Relaxed point defects in Si3N4 (P31c)

Each is one defect in a periodic cell, named by the atoms that it adds and removes. Nearby atoms may have rearranged, and its site needn't be the most stable one. Unless it was free, the lattice is the bulk crystal's, which may come from another functional.

One interstitial P atom (N48PSi36, net moment 1 μB), relaxed in r2SCAN with the lattice free:
85
Lattice="3.8851 -6.7292 -5.6392 -7.7702 0 -5.6392 3.8851 6.7292 -5.6392" pbc="T T T"
N -0.021 0.003 -15.303
N -1.172 -2.64 -12.558
N -1.696 2.314 -12.584
Si 0.286 -1.703 -12.474
N -0.006 0.001 -12.469
N 2.857 0.34 -12.544
Si -1.64 0.578 -12.473
Si 1.308 1.131 -12.477
Si -2.312 -2.918 -11.285
Si 3.661 -0.493 -11.267
Si -1.348 3.424 -11.294
N -2.682 -4.603 -11.085
N 1.262 -2.127 -11.102
N -2.445 -0.05 -11.085
N 5.321 -0.046 -11.102
N 1.203 2.133 -11.086
N -2.616 4.604 -11.086
N -1.685 -2.35 -9.755
N -4.895 -0.312 -9.755
N -1.175 2.548 -9.789
Si -3.579 -5.029 -9.656
N 2.746 -4.1 -9.739
Si -1.629 -0.614 -9.656
N 2.87 -0.344 -9.739
N 0.005 -0.049 -9.664
Si 0.317 1.648 -9.675
Si -2.593 5.614 -9.675
Si 1.325 -1.161 -9.646
Si 6.126 -0.584 -9.646
N 0 -4.535 -8.771
N -3.845 2.238 -8.771
N 3.866 2.251 -8.771
Si -0.2 -6.259 -8.46
Si 1.569 -3.882 -8.458
Si -1.343 -3.485 -8.48
Si -4.084 0.55 -8.48
Si 3.647 0.565 -8.458
Si -2.252 2.927 -8.46
Si 5.447 2.889 -8.48
Si -5.196 3.271 -8.458
Si 2.473 3.286 -8.46
N -2.644 -4.623 -8.268
N 1.205 -2.181 -8.267
N -2.447 -0.007 -8.268
N 5.303 0.03 -8.267
N 1.317 1.967 -8.313
N -2.817 4.589 -8.313
P 0.007 4.471 -7.852
N 2.208 -4.412 -6.918
N -1.158 -2.655 -6.945
N -4.895 0.295 -6.945
N 2.869 0.276 -6.918
N -1.725 2.275 -6.905
N 2.774 4.068 -6.905
Si 2.291 -6.142 -6.835
Si 0.316 -1.738 -6.834
N -0.001 -0.034 -6.83
Si -1.636 0.538 -6.838
Si -6.426 1.114 -6.834
Si 1.329 1.07 -6.835
Si 4.234 5.014 -6.838
N 3.892 -2.258 -5.951
N 0.007 4.471 -5.997
N -3.878 -2.258 -5.932
Si -2.294 -2.908 -5.655
Si -4.107 -0.562 -5.655
Si 2.538 -3.285 -5.645
Si 3.68 -0.572 -5.645
Si -1.406 3.388 -5.628
Si 1.651 3.789 -5.628
N 1.208 2.127 -5.462
N 1.263 -2.121 -5.446
N -2.452 -0.053 -5.447
N 2.715 -4.112 -4.116
N -1.622 -2.321 -4.15
N -4.952 -0.273 -4.15
N 2.175 4.399 -4.1
Si 1.343 -1.132 -4.016
Si -1.589 -0.578 -4.035
N 0.037 0 -4.025
Si 0.34 1.699 -4.007
N -2.364 0.128 -2.673
N 1.227 -2.144 -2.629
N 1.283 2.105 -2.628
N 0.027 -0.012 -1.191
